Relaxed structures from a DFT study of the reaction O-Hf(C5H5)(NMe2)2* + O → O-Hf(C5H5)(NMe2)(NMeCH2)* + OH (hydrogen abstraction by a radical; following O-H* + HfCp(NMe2)3 → O-Hf(C5H5)(NMe2)2* + HNMe2; the grafted Hf is bonded to two O of the surface) on hydroxylated monoclinic HfO2(-111), with 2.3 terminal OH and 2.3 bridging OH per nm²

They can include metastable forms and reference structures, such as a clean host or a free molecule. Learned potentials proposed many of the starting structures, and made any amorphous part.

A slab (C9H27Hf37N2O78, net moment 1 μB), relaxed in r2SCAN+rVV10 with the first 45 atoms held:
153
Lattice="11.8704 0 0 -4.9449 11.0328 0 0 0 27.5" pbc="T T F"
H 5.751 0.775 6.004
H 0.148 4.439 6
H 6.411 8.122 6.001
O 6.536 0.742 6.556
O 0.933 4.409 6.553
O 7.196 8.091 6.554
H 7.313 2.317 6.789
H 1.708 5.995 6.787
H -3.897 9.674 6.787
O 7.827 3.063 7.194
O 2.221 6.74 7.193
O -3.384 10.418 7.194
O 10.59 0.437 7.717
O 4.985 4.115 7.717
O -0.62 7.793 7.717
O 4.18 0.523 7.891
O -1.425 4.201 7.891
O 4.84 7.878 7.891
O 1.743 1.992 8.309
Hf 9.5 2.307 8.263
O 8.008 5.67 8.308
Hf 3.895 5.984 8.263
O 2.403 9.348 8.307
Hf -1.71 9.662 8.263
Hf 6.26 0.164 8.485
O 8.253 0.694 8.528
Hf 3.756 2.563 8.468
Hf 0.655 3.841 8.484
O 2.648 4.372 8.528
Hf -1.849 6.241 8.467
Hf 6.92 7.519 8.484
O -2.957 8.05 8.527
Hf 4.416 9.918 8.467
Hf 0.508 0.409 8.787
Hf 6.774 4.087 8.787
Hf 1.168 7.764 8.787
O 5.817 2.116 9.188
O 0.213 5.793 9.187
O 6.478 9.47 9.187
O -0.556 2.245 9.378
O 5.71 5.923 9.378
O 0.104 9.6 9.378
O 8.502 3.201 9.728
O 2.897 6.879 9.728
O -2.708 10.556 9.728
O 3.696 2.755 10.431
O -1.908 6.452 10.438
O 4.36 10.118 10.431
O 6.606 0.145 10.789
O 1.008 3.82 10.79
O 7.284 7.503 10.799
O 0.208 0.294 10.937
O 6.475 3.981 10.937
O 0.865 7.663 10.949
Hf 5.494 1.971 11.287
Hf -0.127 5.668 11.317
Hf 6.158 9.329 11.292
Hf -0.268 2.274 11.531
Hf 6 5.962 11.537
O 4.225 0.411 11.631
O -1.384 4.084 11.602
O 4.884 7.772 11.608
Hf 0.385 9.639 11.608
O 9.623 1.68 11.664
Hf 8.512 3.491 11.747
O 4.019 5.364 11.665
Hf 2.9 7.18 11.743
O -1.582 9.029 11.692
Hf -2.686 10.836 11.752
Hf 8.359 0.123 11.971
Hf 2.758 3.806 11.965
Hf -2.819 7.453 12.019
O 1.78 1.773 12.354
O 8.041 5.47 12.365
O 2.423 9.164 12.355
O 7.225 1.945 12.501
O 1.632 5.636 12.499
O -3.964 9.306 12.512
O 4.566 3.014 12.828
O 5.209 10.366 12.832
O -1.062 6.639 12.882
O -0.272 2.545 13.558
O 5.988 6.218 13.566
O 0.338 9.881 13.653
O 8.8 3.486 13.895
O 3.212 7.205 13.898
O 2.422 3.683 14.043
O -2.377 10.853 13.993
O -3.149 7.348 14.137
O 3.096 11.03 14.073
Hf 1.473 1.684 14.476
Hf 7.731 5.347 14.488
Hf 2.105 9.045 14.482
O 6.246 8.753 14.696
O 5.599 1.414 14.832
Hf 7.594 1.925 14.801
Hf 4.507 3.251 14.774
O 0.003 5.05 14.812
Hf 1.991 5.608 14.779
Hf -3.652 9.294 14.778
Hf 5.141 10.566 14.791
Hf -1.107 6.838 14.947
O 0.227 0.106 14.978
Hf -1.264 3.441 15.024
O 6.521 3.782 15.003
Hf 4.994 7.161 15.013
O 0.921 7.44 14.961
Hf -0.628 10.899 15.242
O 9.679 1.564 15.415
O 4.075 5.263 15.391
O 3.261 1.756 15.493
O 9.488 5.252 15.532
O -1.524 8.893 15.602
O 3.928 9.019 15.563
O 0.435 2.687 16.088
O 6.681 6.409 16.101
O 1.191 10.087 16.085
H 0.975 3.432 16.46
H 7.193 7.158 16.474
H 1.719 10.819 16.494
O 1.799 4.97 16.719
O -3.826 8.811 16.711
O 7.39 1.365 16.757
H 8.23 1.322 17.222
H 2.643 4.918 17.176
H 0.55 8.414 17.157
N -0.894 6.856 17.304
H 1.631 0.553 17.397
H -0.242 4.896 17.623
N -1.328 10.81 17.577
H 2.868 1.769 17.7
Hf -2.152 8.742 17.719
C 0.112 7.659 17.797
C 2.561 0.749 17.937
H -1.997 5.15 17.865
H 5.29 1.037 18.009
C -1.007 5.574 18.01
C 4.794 0.138 18.396
H 0.583 10.368 18.41
H 0.657 7.345 18.681
H 2.349 0.706 19.009
H 6.902 7.857 18.96
H -0.816 5.695 19.08
H 4.495 0.353 19.427
C 7.849 8.136 19.394
H 8.901 6.196 19.53
H -4.209 10.335 19.581
C -2.949 7.265 19.655
C -3.611 9.445 19.703
C -1.87 8.037 20.163
C -2.284 9.383 20.191
H -0.914 7.663 20.492
H -1.695 10.214 20.544
